Relaxed structures from a DFT study of C on S's site in free-standing monolayer WS2 (2H) under 2% biaxial tension

They can include metastable forms and reference structures, such as a clean host or a free molecule. Learned potentials proposed many of the starting structures, and made any amorphous part.

A slab (CS71W36, charge +2), relaxed in r2SCAN+rVV10:
108
Lattice="19.4003 0 0 -9.7001 16.8011 0 0 0 19" pbc="T T F"
S 0.001 1.866 7.891
S 3.266 1.859 7.977
S 6.478 1.865 8.019
S 9.7 1.868 8.032
S 12.923 1.865 8.018
S 16.135 1.859 7.976
S -1.626 4.698 7.976
S 1.627 4.698 7.977
S 4.853 4.668 8.018
S 8.084 4.667 8.033
S 11.316 4.667 8.032
S 14.548 4.668 8.017
S -3.238 7.477 8.018
S 0.001 7.484 8.008
S 3.238 7.476 8.019
S 6.468 7.467 8.033
S 9.7 7.467 8.037
S 12.933 7.467 8.032
S -4.851 10.266 8.032
S -1.618 10.271 8.027
S 1.619 10.271 8.027
S 4.852 10.266 8.032
S 8.084 10.266 8.033
S 11.317 10.266 8.033
S -6.46 13.059 8.019
S -3.23 13.064 8.027
S 0 13.067 8.03
S 3.231 13.064 8.027
S 6.461 13.058 8.019
S 9.701 13.065 8.018
S -8.061 15.843 7.977
S 8.062 15.843 7.977
S -4.834 15.858 8.009
S -1.612 15.867 8.028
S 1.613 15.867 8.027
S 4.835 15.858 8.008
W 1.624 2.803 9.48
W 4.849 2.791 9.544
W 14.552 2.791 9.543
W 17.778 2.803 9.479
W -3.225 5.603 9.543
W 0 5.603 9.528
W 3.226 5.603 9.544
W -8.076 14.006 9.544
W 8.077 14.006 9.543
W -6.463 16.799 9.529
W 6.464 16.799 9.528
W 9.701 16.794 9.479
W 6.468 -0.001 9.559
W 9.7 0 9.567
W 12.933 -0.001 9.558
W 8.081 2.799 9.568
W 11.32 2.799 9.568
W 6.465 5.599 9.566
W 9.701 5.599 9.572
W 12.936 5.599 9.565
W -4.848 8.398 9.568
W -1.616 8.401 9.558
W 1.617 8.401 9.558
W 4.848 8.398 9.568
W 8.083 8.401 9.572
W 11.318 8.401 9.572
W -6.467 11.203 9.568
W -3.233 11.2 9.567
W 0 11.2 9.566
W 3.234 11.2 9.567
W 6.468 11.203 9.568
W 9.7 11.203 9.566
W -4.849 14 9.559
W -1.617 14.001 9.566
W 1.618 14.001 9.566
W 4.85 14 9.558
C 0 1.867 10.291
S 3.194 1.861 11.061
S 6.455 1.863 11.099
S 9.701 1.866 11.105
S 12.946 1.863 11.098
S 16.206 1.862 11.06
S -1.592 4.635 11.06
S 1.593 4.635 11.061
S 4.833 4.657 11.089
S 8.079 4.665 11.106
S 11.323 4.665 11.106
S 14.568 4.657 11.088
S -3.224 7.457 11.098
S 0 7.454 11.087
S 3.225 7.458 11.098
S 6.463 7.463 11.106
S 9.701 7.467 11.109
S 12.938 7.463 11.106
S -4.85 10.267 11.105
S -1.615 10.262 11.101
S 1.616 10.263 11.102
S 4.85 10.267 11.105
S 8.085 10.273 11.106
S 11.316 10.273 11.106
S -6.47 13.079 11.099
S -3.236 13.07 11.102
S 0.001 13.067 11.103
S 3.237 13.07 11.101
S 6.471 13.079 11.098
S 9.7 13.087 11.089
S -8.099 15.904 11.061
S -4.861 15.874 11.088
S -1.62 15.869 11.102
S 1.622 15.869 11.101
S 4.862 15.874 11.086
S 8.099 15.904 11.061

A slab (CS71W36, charge +2), relaxed in r2SCAN+rVV10:
108
Lattice="19.4003 0 0 -9.7001 16.8011 0 0 0 19" pbc="T T F"
S 0.001 1.867 7.891
S 3.266 1.859 7.978
S 6.478 1.865 8.02
S 9.7 1.868 8.033
S 12.923 1.865 8.019
S 16.135 1.859 7.977
S -1.626 4.698 7.977
S 1.627 4.698 7.977
S 4.853 4.668 8.019
S 8.085 4.667 8.033
S 11.316 4.667 8.033
S 14.548 4.668 8.017
S -3.237 7.477 8.018
S 0.001 7.484 8.009
S 3.238 7.476 8.019
S 6.468 7.467 8.033
S 9.7 7.467 8.037
S 12.933 7.467 8.032
S -4.851 10.266 8.032
S -1.618 10.271 8.027
S 1.619 10.271 8.027
S 4.852 10.266 8.033
S 8.084 10.266 8.033
S 11.317 10.266 8.033
S -6.46 13.059 8.019
S -3.23 13.064 8.028
S 0 13.067 8.03
S 3.231 13.064 8.028
S 6.461 13.059 8.019
S 9.701 13.065 8.018
S -8.061 15.843 7.978
S 8.062 15.843 7.977
S -4.834 15.859 8.009
S -1.612 15.867 8.028
S 1.613 15.867 8.027
S 4.835 15.858 8.009
W 1.624 2.803 9.48
W 4.85 2.791 9.544
W 14.552 2.792 9.543
W 17.778 2.803 9.479
W -3.225 5.603 9.543
W 0 5.603 9.528
W 3.226 5.603 9.544
W -8.076 14.006 9.544
W 8.077 14.006 9.544
W -6.463 16.799 9.529
W 6.464 16.799 9.528
W 9.701 16.794 9.48
W 6.468 -0.001 9.559
W 9.701 0 9.568
W 12.933 -0.001 9.558
W 8.081 2.799 9.569
W 11.32 2.799 9.568
W 6.465 5.599 9.567
W 9.701 5.599 9.572
W 12.936 5.599 9.565
W -4.848 8.398 9.568
W -1.616 8.401 9.558
W 1.617 8.401 9.559
W 4.848 8.398 9.568
W 8.083 8.401 9.573
W 11.318 8.401 9.572
W -6.467 11.203 9.568
W -3.233 11.2 9.568
W 0 11.2 9.566
W 3.234 11.2 9.568
W 6.468 11.203 9.568
W 9.701 11.203 9.566
W -4.849 14 9.559
W -1.617 14.001 9.566
W 1.618 14.001 9.566
W 4.85 14 9.558
C 0 1.867 10.291
S 3.194 1.862 11.062
S 6.455 1.863 11.099
S 9.701 1.866 11.105
S 12.946 1.864 11.098
S 16.207 1.862 11.061
S -1.592 4.635 11.061
S 1.593 4.635 11.062
S 4.834 4.657 11.089
S 8.079 4.665 11.106
S 11.323 4.665 11.106
S 14.568 4.657 11.088
S -3.224 7.457 11.098
S 0 7.454 11.087
S 3.225 7.458 11.099
S 6.463 7.463 11.106
S 9.701 7.467 11.109
S 12.938 7.463 11.106
S -4.85 10.267 11.105
S -1.615 10.262 11.102
S 1.616 10.263 11.102
S 4.85 10.267 11.105
S 8.085 10.273 11.106
S 11.316 10.272 11.106
S -6.47 13.079 11.099
S -3.236 13.07 11.102
S 0.001 13.067 11.103
S 3.237 13.07 11.102
S 6.471 13.079 11.099
S 9.701 13.087 11.089
S -8.099 15.904 11.062
S -4.861 15.874 11.088
S -1.62 15.869 11.102
S 1.622 15.869 11.102
S 4.862 15.874 11.087
S 8.1 15.904 11.061

A slab (CS71W36, charge +1, net moment 1 μB), relaxed in r2SCAN+rVV10:
108
Lattice="19.4003 0 0 -9.7001 16.8011 0 0 0 19" pbc="T T F"
S 0.001 1.866 7.877
S 3.261 1.857 7.996
S 6.477 1.864 8.033
S 9.701 1.868 8.043
S 12.925 1.864 8.033
S 16.141 1.857 7.997
S -1.621 4.694 7.997
S 1.622 4.695 7.996
S 4.85 4.667 8.031
S 8.084 4.667 8.044
S 11.317 4.667 8.044
S 14.551 4.667 8.031
S -3.236 7.476 8.033
S 0 7.486 8.022
S 3.237 7.476 8.033
S 6.468 7.467 8.044
S 9.701 7.467 8.047
S 12.933 7.467 8.044
S -4.851 10.266 8.043
S -1.617 10.272 8.039
S 1.618 10.272 8.039
S 4.852 10.266 8.043
S 8.084 10.267 8.044
S 11.317 10.267 8.044
S -6.46 13.06 8.033
S -3.229 13.064 8.039
S 0 13.067 8.041
S 3.23 13.064 8.039
S 6.46 13.06 8.033
S 9.7 13.068 8.031
S -8.061 15.849 7.997
S 8.062 15.849 7.996
S -4.833 15.858 8.022
S -1.611 15.866 8.039
S 1.612 15.866 8.039
S 4.834 15.858 8.022
W 0 0.015 9.499
W -1.602 2.792 9.499
W 1.604 2.792 9.499
W 0.001 5.608 9.546
W -6.459 16.797 9.546
W 6.46 16.797 9.546
W 9.701 0 9.581
W 4.847 2.79 9.559
W 8.082 2.799 9.581
W 11.319 2.799 9.581
W 14.554 2.79 9.559
W -3.223 5.602 9.559
W 3.224 5.602 9.559
W 6.464 5.598 9.579
W 9.701 5.599 9.585
W 12.938 5.598 9.579
W -4.848 8.399 9.581
W -1.616 8.402 9.573
W 1.617 8.402 9.573
W 4.849 8.399 9.581
W 8.083 8.401 9.584
W 11.318 8.401 9.585
W -6.466 11.203 9.581
W -3.233 11.2 9.581
W 0 11.201 9.58
W 3.234 11.2 9.581
W 6.467 11.203 9.581
W 9.701 11.205 9.579
W -8.076 14.008 9.559
W -4.847 14 9.573
W -1.616 14 9.58
W 1.617 14 9.58
W 4.848 14 9.573
W 8.077 14.008 9.559
W -3.231 16.799 9.573
W 3.232 16.799 9.573
C 0.001 1.866 10.349
S 3.194 1.86 11.076
S 6.456 1.863 11.113
S 9.701 1.866 11.121
S 12.945 1.863 11.113
S 16.207 1.86 11.077
S -1.591 4.635 11.077
S 1.592 4.635 11.076
S 4.833 4.657 11.105
S 8.079 4.665 11.121
S 11.323 4.665 11.121
S 14.568 4.657 11.105
S -3.224 7.459 11.113
S 0.001 7.459 11.105
S 3.225 7.459 11.113
S 6.463 7.463 11.121
S 9.701 7.467 11.123
S 12.938 7.463 11.121
S -4.85 10.267 11.12
S -1.615 10.264 11.118
S 1.616 10.264 11.118
S 4.85 10.267 11.12
S 8.085 10.273 11.121
S 11.316 10.273 11.121
S -6.469 13.079 11.113
S -3.235 13.069 11.118
S 0 13.067 11.119
S 3.236 13.069 11.118
S 6.47 13.078 11.113
S 9.7 13.088 11.105
S -8.097 15.905 11.076
S -4.856 15.871 11.105
S -1.619 15.868 11.118
S 1.62 15.868 11.118
S 4.857 15.871 11.105
S 8.098 15.905 11.077

A slab (CS71W36), relaxed in r2SCAN+rVV10:
108
Lattice="19.4003 0 0 -9.7001 16.8011 0 0 0 19" pbc="T T F"
S 0.001 1.866 7.867
S 3.259 1.855 8.007
S 6.478 1.864 8.039
S 9.701 1.867 8.047
S 12.924 1.864 8.039
S 16.143 1.855 8.007
S -1.619 4.693 8.008
S 1.62 4.693 8.008
S 4.85 4.666 8.038
S 8.085 4.667 8.048
S 11.317 4.667 8.048
S 14.551 4.667 8.038
S -3.235 7.477 8.039
S 0.001 7.489 8.028
S 3.237 7.477 8.039
S 6.468 7.467 8.048
S 12.933 7.467 8.048
S -4.85 10.267 8.047
S -1.617 10.274 8.043
S 1.618 10.274 8.043
S 4.851 10.267 8.047
S 8.084 10.266 8.048
S 11.317 10.266 8.048
S -6.458 13.06 8.039
S -3.227 13.063 8.042
S 0.001 13.067 8.044
S 3.229 13.063 8.042
S 6.459 13.06 8.039
S 9.701 13.068 8.037
S -8.061 15.852 8.007
S -4.83 15.856 8.028
S -1.61 15.865 8.043
S 1.611 15.865 8.042
S 4.831 15.856 8.028
S 8.062 15.852 8.007
S 9.701 7.467 8.051
W 0.001 0.03 9.509
W -1.59 2.785 9.509
W 1.591 2.784 9.509
W 9.701 -0.001 9.588
W 4.847 2.789 9.566
W 8.084 2.799 9.588
W 11.318 2.799 9.588
W 14.554 2.79 9.567
W -3.222 5.602 9.567
W 0.001 5.612 9.555
W 3.223 5.602 9.566
W 6.463 5.598 9.586
W 9.701 5.599 9.591
W 12.938 5.598 9.586
W -4.848 8.4 9.588
W -1.615 8.405 9.58
W 1.617 8.405 9.58
W 4.85 8.4 9.588
W 8.083 8.401 9.591
W 11.318 8.401 9.591
W -6.466 11.201 9.588
W -3.232 11.201 9.588
W 0.001 11.202 9.586
W 3.233 11.201 9.587
W 6.467 11.201 9.588
W 9.701 11.206 9.585
W -8.076 14.009 9.566
W -4.845 13.999 9.58
W -1.615 14 9.586
W 1.616 14 9.586
W 4.846 13.999 9.58
W 8.077 14.009 9.566
W -6.456 16.795 9.555
W -3.229 16.798 9.58
W 3.23 16.798 9.58
W 6.457 16.795 9.555
C 0.001 1.866 10.381
S 3.195 1.859 11.084
S 6.459 1.863 11.121
S 9.701 1.866 11.13
S 12.943 1.863 11.121
S 16.206 1.859 11.084
S -1.59 4.637 11.084
S 1.592 4.637 11.084
S 4.834 4.657 11.113
S 8.079 4.665 11.13
S 11.322 4.665 11.13
S 14.568 4.657 11.114
S -3.225 7.461 11.121
S 0.001 7.464 11.115
S 3.226 7.461 11.121
S 6.464 7.464 11.13
S 9.701 7.467 11.133
S 12.938 7.464 11.13
S -4.849 10.267 11.13
S -1.615 10.267 11.128
S 1.617 10.267 11.128
S 4.85 10.267 11.13
S 8.085 10.272 11.13
S 11.316 10.272 11.13
S -6.467 13.077 11.121
S -3.233 13.068 11.128
S 0.001 13.067 11.129
S 3.234 13.068 11.128
S 6.469 13.077 11.121
S 9.701 13.087 11.113
S -8.096 15.905 11.084
S -4.851 15.869 11.115
S -1.617 15.867 11.128
S 1.618 15.867 11.128
S 4.853 15.869 11.115
S 8.097 15.905 11.084

A slab (CS71W36, net moment 2 μB), relaxed in r2SCAN+rVV10:
108
Lattice="19.4003 0 0 -9.7001 16.8011 0 0 0 19" pbc="T T F"
S 0.001 1.867 7.863
S 3.246 1.862 8.012
S 6.471 1.864 8.047
S 12.931 1.864 8.047
S 16.156 1.862 8.012
S -1.618 4.679 8.012
S 1.619 4.679 8.012
S 4.852 4.667 8.043
S 14.55 4.667 8.043
S -3.233 7.471 8.047
S 0.001 7.478 8.037
S 3.234 7.471 8.047
S -6.463 13.066 8.047
S 6.464 13.066 8.047
S 9.701 13.066 8.043
S -8.073 15.86 8.012
S -4.84 15.862 8.037
S 4.841 15.862 8.037
S 8.074 15.86 8.012
S 9.701 1.866 8.058
S 8.085 4.665 8.058
S 11.317 4.665 8.059
S 6.467 7.468 8.058
S 9.701 7.467 8.062
S 12.935 7.468 8.058
S -4.849 10.268 8.058
S -1.616 10.27 8.055
S 1.617 10.27 8.055
S 4.85 10.268 8.058
S 8.083 10.267 8.058
S 11.319 10.267 8.058
S -3.23 13.066 8.055
S 0.001 13.067 8.057
S 3.231 13.066 8.055
S -1.613 15.866 8.055
S 1.615 15.866 8.055
W 0 0.064 9.513
W -1.561 2.768 9.513
W 1.562 2.768 9.513
W 3.231 0.002 9.559
W 6.464 -0.002 9.588
W 9.701 -0.001 9.596
W 12.937 -0.002 9.588
W 16.171 0.001 9.559
W 4.842 2.797 9.572
W 8.08 2.796 9.595
W 11.322 2.796 9.595
W 14.56 2.797 9.572
W -3.226 5.594 9.572
W 0.001 5.597 9.558
W 3.227 5.594 9.572
W 6.463 5.598 9.592
W 9.701 5.598 9.599
W 12.938 5.598 9.592
W -4.844 8.398 9.595
W -1.613 8.398 9.587
W 1.615 8.398 9.587
W 4.845 8.398 9.595
W 8.083 8.401 9.599
W 11.319 8.401 9.599
W -6.465 11.206 9.595
W -3.232 11.201 9.596
W 0.001 11.201 9.596
W 3.233 11.201 9.596
W 6.466 11.206 9.595
W 9.701 11.205 9.592
W -8.085 14.01 9.572
W -4.85 14.004 9.588
W -1.616 14.001 9.596
W 1.617 14.001 9.596
W 4.851 14.004 9.588
W 8.086 14.01 9.572
C 0.001 1.867 10.517
S 3.177 1.869 11.09
S 6.449 1.865 11.126
S 9.701 1.865 11.134
S 12.953 1.865 11.127
S 16.225 1.868 11.09
S -1.589 4.617 11.09
S 1.591 4.616 11.089
S 4.833 4.657 11.117
S 8.078 4.664 11.134
S 11.323 4.663 11.134
S 14.569 4.657 11.118
S 0.001 7.448 11.118
S -3.222 7.452 11.126
S 3.224 7.452 11.126
S 6.462 7.464 11.134
S 9.701 7.467 11.137
S 12.94 7.464 11.134
S -4.848 10.268 11.134
S -1.615 10.262 11.133
S 1.616 10.262 11.133
S 4.85 10.268 11.134
S 8.084 10.274 11.134
S 11.317 10.274 11.134
S -6.474 13.084 11.126
S -3.237 13.071 11.133
S 0.001 13.067 11.136
S 3.238 13.071 11.133
S 6.475 13.084 11.126
S 9.701 13.087 11.118
S -8.113 15.916 11.09
S -4.865 15.877 11.118
S -1.621 15.869 11.133
S 1.622 15.869 11.133
S 4.867 15.877 11.118
S 8.114 15.916 11.09

A slab (CS71W36), relaxed in HSE06:
108
Lattice="19.3326 0 0 -9.6663 16.7425 0 0 0 19" pbc="T T F"
S 0 1.86 7.884
S 3.252 1.85 7.994
S 6.456 1.858 8.029
S 9.667 1.861 8.038
S 12.877 1.858 8.03
S 16.081 1.85 7.994
S -1.617 4.681 7.994
S 1.617 4.682 7.994
S 4.835 4.652 8.029
S 8.057 4.652 8.039
S 11.276 4.652 8.04
S 14.497 4.652 8.029
S 6.446 7.442 8.039
S 9.666 7.441 8.043
S 12.887 7.442 8.04
S -3.226 7.452 8.03
S 0 7.463 8.018
S 3.226 7.453 8.029
S -4.834 10.231 8.039
S -1.612 10.238 8.034
S 1.612 10.238 8.033
S 4.834 10.231 8.038
S 8.056 10.23 8.039
S 11.277 10.23 8.04
S -6.436 13.013 8.03
S -3.217 13.018 8.033
S 0 13.022 8.036
S 3.217 13.018 8.033
S 6.436 13.013 8.029
S 9.666 13.019 8.029
S -8.031 15.791 7.994
S -4.814 15.801 8.018
S -1.605 15.81 8.033
S 1.605 15.81 8.033
S 4.814 15.801 8.018
S 8.031 15.791 7.994
W 0 0.012 9.492
W -1.6 2.784 9.492
W 1.601 2.784 9.492
W 0 5.591 9.54
W -6.435 16.737 9.539
W 6.435 16.737 9.54
W 9.666 -0.001 9.574
W 4.832 2.78 9.553
W 8.055 2.79 9.575
W 11.278 2.79 9.575
W 14.501 2.78 9.553
W -3.213 5.584 9.553
W 3.213 5.585 9.553
W 6.441 5.579 9.573
W 9.666 5.58 9.579
W 12.892 5.579 9.573
W -4.832 8.371 9.575
W -1.611 8.376 9.566
W 1.611 8.376 9.566
W 4.833 8.371 9.575
W 8.055 8.371 9.579
W 11.278 8.371 9.579
W -6.444 11.162 9.575
W -3.221 11.162 9.574
W 0 11.163 9.573
W 3.221 11.162 9.574
W 6.444 11.162 9.575
W 9.666 11.165 9.573
W -4.829 13.949 9.566
W 4.829 13.949 9.566
W -8.047 13.958 9.553
W -1.61 13.951 9.573
W 1.61 13.951 9.573
W 8.047 13.958 9.553
W -3.218 16.74 9.566
W 3.218 16.74 9.566
C 0 1.86 10.338
S 3.187 1.853 11.066
S 6.436 1.857 11.103
S 9.666 1.859 11.112
S 12.897 1.857 11.104
S 16.146 1.853 11.066
S -1.587 4.623 11.066
S 1.588 4.624 11.066
S 4.818 4.641 11.095
S 8.051 4.649 11.113
S 11.282 4.649 11.113
S 14.515 4.642 11.096
S -3.215 7.435 11.104
S 0 7.437 11.095
S 3.215 7.436 11.103
S 6.441 7.438 11.113
S 9.666 7.441 11.116
S 12.892 7.438 11.113
S -4.832 10.232 11.112
S -1.61 10.231 11.11
S 1.61 10.231 11.11
S 4.833 10.232 11.112
S 8.056 10.236 11.113
S 11.276 10.236 11.113
S -6.445 13.031 11.104
S -3.222 13.023 11.11
S 0 13.022 11.111
S 3.222 13.023 11.109
S 6.445 13.031 11.103
S 9.666 13.04 11.095
S -8.067 15.847 11.066
S -4.837 15.814 11.095
S -1.612 15.812 11.109
S 1.612 15.812 11.11
S 4.837 15.814 11.095
S 8.067 15.846 11.066

A slab (CS71W36, charge -1, net moment 1 μB), relaxed in r2SCAN+rVV10:
108
Lattice="19.4003 0 0 -9.7001 16.8011 0 0 0 19" pbc="T T F"
S 0.001 1.867 7.859
S 3.244 1.861 8.016
S 6.471 1.864 8.048
S 12.931 1.864 8.048
S 16.157 1.862 8.016
S -1.617 4.678 8.016
S 1.618 4.678 8.017
S 4.852 4.667 8.045
S 14.55 4.667 8.045
S -3.233 7.471 8.048
S 0 7.478 8.038
S 3.234 7.471 8.048
S -6.463 13.065 8.048
S 6.464 13.065 8.048
S 9.701 13.066 8.044
S -8.074 15.862 8.016
S -4.84 15.862 8.038
S 4.841 15.862 8.038
S 8.074 15.861 8.016
S 9.701 1.866 8.058
S 8.084 4.666 8.058
S 11.317 4.666 8.058
S 6.466 7.468 8.058
S 9.701 7.467 8.061
S 12.935 7.468 8.058
S -4.849 10.267 8.058
S -1.616 10.27 8.055
S 1.617 10.27 8.055
S 4.85 10.267 8.058
S 8.083 10.267 8.058
S 11.318 10.267 8.058
S -3.23 13.066 8.055
S 0 13.067 8.057
S 3.231 13.066 8.055
S -1.613 15.866 8.055
S 1.614 15.866 8.055
W 0 0.07 9.52
W -1.556 2.765 9.52
W 1.557 2.765 9.52
W 3.233 0 9.564
W 6.465 -0.002 9.59
W 9.701 -0.001 9.598
W 12.936 -0.002 9.59
W 16.168 0 9.563
W 4.842 2.796 9.576
W 8.081 2.797 9.597
W 11.321 2.797 9.597
W 14.559 2.796 9.576
W -3.225 5.595 9.576
W 0.001 5.599 9.564
W 3.227 5.595 9.576
W 6.463 5.597 9.595
W 9.701 5.598 9.6
W 12.939 5.598 9.595
W -4.845 8.399 9.597
W -1.614 8.399 9.59
W 1.615 8.399 9.59
W 4.846 8.399 9.597
W 8.082 8.401 9.6
W 11.319 8.401 9.6
W -6.465 11.205 9.597
W -3.232 11.201 9.598
W 0 11.201 9.598
W 3.233 11.201 9.598
W 6.466 11.205 9.597
W 9.701 11.206 9.594
W -8.084 14.01 9.575
W -4.85 14.004 9.59
W -1.616 14.001 9.598
W 1.617 14.001 9.598
W 4.851 14.004 9.59
W 8.085 14.01 9.575
C 0.001 1.866 10.523
S 3.179 1.868 11.096
S 6.451 1.865 11.131
S 9.701 1.866 11.139
S 12.951 1.865 11.131
S 16.222 1.868 11.096
S -1.59 4.619 11.096
S 1.591 4.619 11.096
S 4.834 4.657 11.123
S 8.079 4.664 11.138
S 11.323 4.664 11.138
S 14.568 4.657 11.123
S -3.223 7.453 11.131
S 0.001 7.451 11.124
S 3.224 7.453 11.131
S 6.462 7.464 11.138
S 9.701 7.467 11.141
S 12.939 7.464 11.138
S -4.849 10.268 11.139
S -1.615 10.263 11.137
S 1.616 10.263 11.137
S 4.85 10.268 11.139
S 8.084 10.273 11.138
S 11.317 10.273 11.138
S -6.473 13.082 11.131
S -3.236 13.07 11.137
S 0.001 13.067 11.139
S 3.237 13.07 11.137
S 6.474 13.082 11.13
S 9.701 13.087 11.123
S -8.112 15.914 11.096
S -4.863 15.875 11.124
S -1.62 15.869 11.137
S 1.621 15.869 11.137
S 4.864 15.875 11.124
S 8.112 15.914 11.096

A slab (CS71W36, charge -1, net moment 1 μB), relaxed in HSE06:
108
Lattice="19.3326 0 0 -9.6663 16.7425 0 0 0 19" pbc="T T F"
S 0.001 1.86 7.867
S 3.233 1.855 8.016
S 6.448 1.858 8.049
S 12.886 1.858 8.05
S 16.1 1.854 8.017
S -1.611 4.663 8.016
S 1.612 4.663 8.017
S 4.835 4.652 8.045
S 14.498 4.651 8.046
S -3.222 7.444 8.05
S 3.222 7.445 8.05
S 0 7.452 8.04
S -6.441 13.019 8.05
S 6.441 13.02 8.05
S 9.666 13.02 8.046
S -8.045 15.806 8.016
S -4.823 15.807 8.039
S 4.823 15.806 8.04
S 8.044 15.805 8.017
S 9.667 1.86 8.059
S 8.056 4.65 8.059
S 11.277 4.65 8.06
S 6.444 7.442 8.059
S 9.666 7.441 8.063
S 12.889 7.442 8.06
S -4.833 10.232 8.059
S -1.611 10.234 8.056
S 1.611 10.235 8.056
S 4.833 10.232 8.059
S 8.054 10.231 8.06
S 11.278 10.231 8.06
S -3.219 13.02 8.056
S 0 13.022 8.058
S 3.22 13.02 8.057
S -1.608 15.811 8.056
S 1.608 15.811 8.056
W 0 0.066 9.515
W -1.554 2.757 9.514
W 1.554 2.757 9.515
W 3.222 0.001 9.559
W 6.442 -0.001 9.586
W 9.666 -0.001 9.595
W 12.891 -0.001 9.587
W 16.111 0 9.56
W 4.825 2.788 9.572
W 8.052 2.788 9.594
W 11.281 2.788 9.594
W 14.508 2.787 9.573
W -3.215 5.575 9.573
W 0 5.58 9.56
W 3.216 5.575 9.572
W 6.44 5.578 9.591
W 9.666 5.579 9.597
W 12.893 5.578 9.591
W -4.829 8.37 9.594
W -1.609 8.369 9.587
W 1.609 8.37 9.587
W 4.829 8.37 9.594
W 8.054 8.372 9.597
W 11.279 8.372 9.597
W -6.443 11.166 9.594
W -3.221 11.162 9.595
W 0 11.162 9.594
W 3.222 11.162 9.595
W 6.443 11.166 9.594
W 9.666 11.166 9.592
W -8.057 13.961 9.572
W -4.833 13.955 9.586
W -1.611 13.952 9.594
W 1.611 13.952 9.595
W 4.834 13.954 9.587
W 8.057 13.96 9.573
C 0.001 1.86 10.519
S 3.169 1.862 11.087
S 6.428 1.859 11.122
S 9.666 1.86 11.131
S 12.905 1.859 11.123
S 16.165 1.862 11.087
S -1.586 4.602 11.087
S 1.586 4.603 11.087
S 4.817 4.641 11.115
S 8.05 4.648 11.13
S 11.283 4.648 11.13
S 14.516 4.641 11.115
S -3.213 7.427 11.123
S 0 7.425 11.116
S 3.213 7.427 11.122
S 6.439 7.438 11.13
S 9.666 7.441 11.133
S 12.894 7.438 11.13
S -4.832 10.232 11.131
S -1.61 10.227 11.129
S 1.61 10.227 11.129
S 4.833 10.232 11.131
S 8.056 10.237 11.131
S 11.277 10.237 11.131
S -6.451 13.037 11.122
S -3.226 13.025 11.129
S 0 13.022 11.132
S 3.226 13.025 11.129
S 6.452 13.037 11.123
S 9.667 13.041 11.115
S -4.847 15.82 11.115
S -1.616 15.814 11.129
S 1.615 15.814 11.129
S 4.847 15.82 11.116
S -8.083 15.858 11.087
S 8.084 15.858 11.087

A slab (CS71W36, charge -2), relaxed in r2SCAN+rVV10:
108
Lattice="19.4003 0 0 -9.7001 16.8011 0 0 0 19" pbc="T T F"
S 0.001 1.868 7.837
S 1.62 4.662 8.05
S 3.23 1.872 8.05
S 6.469 1.862 8.069
S 9.701 1.862 8.079
S 12.933 1.862 8.07
S 16.172 1.872 8.051
S -1.619 4.661 8.051
S 4.857 4.67 8.065
S 8.086 4.663 8.079
S 11.316 4.663 8.079
S 14.545 4.67 8.066
S -3.23 7.47 8.069
S 0.001 7.464 8.066
S 3.231 7.471 8.069
S 6.465 7.47 8.079
S 9.701 7.467 8.081
S 12.936 7.469 8.079
S -4.846 10.269 8.079
S -1.614 10.268 8.08
S 1.616 10.268 8.08
S 4.847 10.269 8.079
S 8.08 10.267 8.079
S 11.321 10.267 8.079
S -6.462 13.068 8.069
S -3.231 13.069 8.08
S 0.001 13.067 8.081
S 3.233 13.069 8.08
S 6.464 13.068 8.069
S 9.701 13.059 8.065
S -8.092 15.868 8.052
S -4.853 15.869 8.067
S -1.617 15.866 8.08
S 1.618 15.865 8.08
S 4.855 15.869 8.067
S 8.093 15.868 8.052
W 3.221 0.007 9.593
W 6.46 -0.001 9.615
W 12.942 -0.001 9.615
W 16.18 0.007 9.594
W 0.001 0.129 9.563
W -1.508 2.738 9.561
W 1.509 2.739 9.559
W 4.852 2.806 9.6
W 8.081 2.793 9.618
W 11.321 2.793 9.618
W 14.55 2.807 9.601
W 0.001 5.587 9.593
W 3.241 5.598 9.6
W 6.466 5.599 9.614
W 9.701 5.597 9.62
W 12.936 5.599 9.615
W 16.161 5.598 9.601
W -4.842 8.4 9.618
W -1.612 8.395 9.614
W 1.614 8.395 9.614
W 4.844 8.401 9.618
W 8.082 8.401 9.62
W 11.32 8.401 9.62
W -6.462 11.207 9.618
W -3.231 11.202 9.621
W 0.001 11.2 9.622
W 3.232 11.201 9.621
W 6.464 11.207 9.618
W 9.701 11.202 9.615
W -4.853 14.007 9.615
W -1.616 14.001 9.622
W 1.618 14.001 9.622
W 4.854 14.007 9.615
W 8.09 13.994 9.601
W 11.312 13.994 9.601
W 0.001 16.799 9.621
C 0.001 1.868 10.609
S 3.179 1.882 11.124
S 16.223 1.882 11.125
S -1.601 4.612 11.124
S 1.603 4.612 11.123
S 4.842 4.662 11.146
S 14.56 4.662 11.146
S 0.001 7.443 11.149
S 9.701 13.076 11.146
S -8.124 15.906 11.124
S -4.872 15.88 11.149
S 4.873 15.88 11.149
S 8.126 15.906 11.124
S 6.452 1.866 11.156
S 9.701 1.864 11.16
S 12.95 1.866 11.156
S 8.08 4.663 11.158
S 11.321 4.663 11.158
S -3.224 7.454 11.156
S 3.226 7.454 11.156
S 6.463 7.465 11.158
S 9.701 7.467 11.16
S 12.939 7.465 11.158
S -4.848 10.268 11.16
S -1.615 10.261 11.16
S 1.616 10.261 11.16
S 4.849 10.268 11.16
S 8.083 10.271 11.158
S 11.319 10.271 11.158
S -6.473 13.081 11.156
S -3.238 13.072 11.16
S 0.001 13.067 11.163
S 3.239 13.072 11.16
S 6.475 13.081 11.156
S -1.622 15.869 11.16
S 1.624 15.869 11.16
